Relaxed surfaces of Cu3Mg2Si (P4132)

Miller indices refer to the conventional cell with roughly a = 6.9 Å. A slab's termination, or an adsorbate's site, needn't be the most stable one. Unless it was free, the lattice is the bulk crystal's, which may come from another functional.

A (111) slab with H added as an adsorbate (Cu36HMg24Si12), relaxed in r2SCAN with the first 36 atoms held:
73
Lattice="9.8294 0 0 4.9147 8.5125 0 0 0 24.9363" pbc="T T F"
Mg 9.858 2.856 5.906
Mg 7.374 7.06 5.906
Mg 12.257 7.109 5.906
Mg 4.915 2.838 6.003
Si 0 0 6.372
Cu 12.246 4.195 6.447
Cu 7.34 4.322 6.447
Cu 9.903 8.508 6.447
Mg 9.829 5.675 6.837
Mg 2.507 1.376 6.913
Mg 7.384 1.483 6.913
Mg 4.853 5.653 6.913
Cu 9.864 1.428 8.388
Si 11.055 3.549 8.447
Cu 8.639 3.606 8.441
Si 7.375 5.676 8.447
Cu 12.217 5.679 8.441
Cu 8.632 7.74 8.441
Cu 6.134 7.768 8.388
Si 11.057 7.8 8.447
Cu 13.49 7.829 8.388
Cu 4.943 1.397 8.511
Cu 3.653 3.534 8.511
Cu 6.149 3.582 8.511
Mg 2.457 1.35 9.923
Mg 7.432 1.453 9.923
Mg 4.855 5.709 9.923
Mg 9.829 5.675 10.02
Si 4.915 2.838 10.449
Cu 9.901 2.838 10.449
Cu 7.336 7.032 10.449
Cu 12.251 7.156 10.449
Mg 0 0 10.877
Mg 7.432 4.222 10.975
Mg 12.287 4.325 10.975
Mg 9.77 8.478 10.975
Cu 3.653 2.145 12.397
Cu 6.145 2.091 12.397
Si 11.047 2.12 12.439
Cu 4.946 4.277 12.397
Si 6.142 6.398 12.439
Si 12.3 8.507 12.439
Cu 2.382 0.003 12.471
Cu 8.636 2.061 12.471
Cu 9.871 4.223 12.546
Cu 3.726 6.448 12.471
Cu 8.551 6.365 12.546
Cu 11.066 6.437 12.546
Mg 4.877 0.06 13.938
Mg 7.339 4.194 13.938
Mg 2.528 4.259 13.938
Mg 0 0 14.015
Cu 7.337 1.323 14.467
Cu 2.392 1.497 14.467
Cu 5.015 5.692 14.467
Si 9.829 5.675 14.452
Mg 4.915 2.838 14.992
Mg 9.749 2.795 15.151
Mg 12.364 7.045 15.151
Mg 7.375 7.185 15.151
Cu 11.083 4.848 16.275
Cu 8.487 5.003 16.275
Cu 9.919 7.174 16.275
Cu 3.786 0.838 16.417
Cu 7.211 2.86 16.417
Cu 3.747 4.815 16.417
Cu 8.548 0.643 16.485
Si 6.148 0.705 16.498
Cu 1.197 0.788 16.485
Si 2.451 2.836 16.498
Si 6.145 4.972 16.498
Cu 4.999 7.082 16.485
H 0 0 17.45

A (111) slab with H added as an adsorbate (Cu36HMg24Si12), relaxed in r2SCAN with the first 36 atoms held:
73
Lattice="9.8294 0 0 4.9147 8.5125 0 0 0 24.9363" pbc="T T F"
Cu 8.562 0.633 6.01
Si 6.157 0.697 5.95
Cu 1.182 0.781 6.01
Cu 3.789 0.844 6.031
Si 2.44 2.832 5.95
Cu 7.204 2.859 6.031
Cu 3.751 4.809 6.031
Si 6.147 4.983 5.95
Cu 5 7.098 6.01
Cu 11.077 4.846 6.172
Cu 8.488 5.009 6.172
Cu 9.924 7.17 6.172
Mg 9.747 2.799 7.284
Mg 12.361 7.042 7.284
Mg 7.38 7.184 7.284
Mg 4.915 2.838 7.45
Cu 7.309 1.348 7.994
Cu 2.427 1.509 7.994
Cu 5.008 5.656 7.994
Si 9.829 5.675 8.002
Mg 0 0 8.404
Mg 4.866 0.049 8.502
Mg 7.354 4.19 8.502
Mg 2.524 4.274 8.502
Cu 9.865 4.236 9.923
Cu 8.565 6.364 9.923
Cu 11.058 6.426 9.923
Cu 2.386 0 9.981
Si 7.372 0 9.981
Si 1.229 2.128 9.981
Cu 3.65 2.149 10.039
Cu 6.143 2.087 10.039
Cu 8.636 2.066 9.981
Cu 4.95 4.277 10.039
Cu 3.722 6.446 9.981
Si 6.143 6.384 9.981
Mg 7.429 4.231 11.456
Mg 12.287 4.325 11.461
Mg 9.779 8.482 11.464
Mg -0.001 0 11.557
Si 4.908 2.849 11.991
Cu 9.899 2.828 11.986
Cu 7.325 7.035 11.992
Cu 12.262 7.155 12.011
Mg 9.833 5.681 12.407
Mg 2.448 1.35 12.515
Mg 7.446 1.454 12.519
Mg 4.856 5.724 12.525
Cu 4.939 1.409 13.93
Cu 3.65 3.531 13.946
Cu 6.159 3.595 13.908
Si 11.063 3.558 13.935
Cu 8.646 3.617 13.998
Si 7.369 5.684 13.991
Cu 8.633 7.744 13.984
Si 11.054 7.819 13.986
Cu 9.89 1.444 14.077
Cu 12.214 5.681 14.061
Cu 6.126 7.765 14.054
Cu 13.491 7.849 14.057
Mg 2.508 1.396 15.518
Mg 7.399 1.472 15.508
Mg 4.857 5.667 15.541
Mg 9.812 5.72 15.576
Cu 4.971 0.024 15.99
Cu 12.22 4.199 16.016
Cu 7.358 4.334 15.993
Si 9.831 0.014 16.08
Mg 5.002 2.84 16.39
Mg 9.811 2.874 16.5
Mg 7.374 7.075 16.546
Mg 12.243 7.144 16.526
H 1.948 3.045 17.033

A (111) slab with H added as an adsorbate (Cu36HMg24Si12), relaxed in r2SCAN with the first 36 atoms held:
73
Lattice="9.8294 0 0 4.9147 8.5125 0 0 0 24.9363" pbc="T T F"
Cu 8.562 0.633 6.01
Si 6.157 0.697 5.95
Cu 1.182 0.781 6.01
Cu 3.789 0.844 6.031
Si 2.44 2.832 5.95
Cu 7.204 2.859 6.031
Cu 3.751 4.809 6.031
Si 6.147 4.983 5.95
Cu 5 7.098 6.01
Cu 11.077 4.846 6.172
Cu 8.488 5.009 6.172
Cu 9.924 7.17 6.172
Mg 9.747 2.799 7.284
Mg 12.361 7.042 7.284
Mg 7.38 7.184 7.284
Mg 4.915 2.838 7.45
Cu 7.309 1.348 7.994
Cu 2.427 1.509 7.994
Cu 5.008 5.656 7.994
Si 9.829 5.675 8.002
Mg 0 0 8.404
Mg 4.866 0.049 8.502
Mg 7.354 4.19 8.502
Mg 2.524 4.274 8.502
Cu 9.865 4.236 9.923
Cu 8.565 6.364 9.923
Cu 11.058 6.426 9.923
Cu 2.386 0 9.981
Si 7.372 0 9.981
Si 1.229 2.128 9.981
Cu 3.65 2.149 10.039
Cu 6.143 2.087 10.039
Cu 8.636 2.066 9.981
Cu 4.95 4.277 10.039
Cu 3.722 6.446 9.981
Si 6.143 6.384 9.981
Mg 7.425 4.23 11.459
Mg 12.283 4.326 11.454
Mg 9.777 8.479 11.468
Mg 9.825 0.003 11.556
Si 4.917 2.84 11.982
Cu 9.896 2.829 11.993
Cu 7.325 7.035 11.994
Cu 12.257 7.158 12.01
Mg 9.827 5.679 12.42
Mg 2.445 1.351 12.509
Mg 7.433 1.454 12.526
Mg 4.852 5.728 12.515
Cu 4.915 1.415 13.947
Cu 3.638 3.549 13.876
Cu 6.13 3.593 13.933
Cu 8.624 3.617 13.987
Si 11.059 3.552 13.974
Si 7.364 5.681 13.994
Cu 8.626 7.742 13.995
Si 11.05 7.819 13.988
Cu 9.871 1.442 14.066
Cu 12.217 5.685 14.057
Cu 6.12 7.769 14.053
Cu 13.485 7.854 14.063
Mg 2.503 1.374 15.491
Mg 7.349 1.482 15.529
Mg 4.862 5.684 15.526
Mg 9.818 5.704 15.61
Cu 4.969 0.007 15.989
Cu 12.25 4.194 16.004
Cu 7.326 4.327 15.997
Si 9.831 0.034 16.089
Mg 4.889 2.853 16.414
Mg 9.769 2.871 16.487
Mg 7.365 7.068 16.549
Mg 12.247 7.141 16.531
H 2.703 2.954 16.963
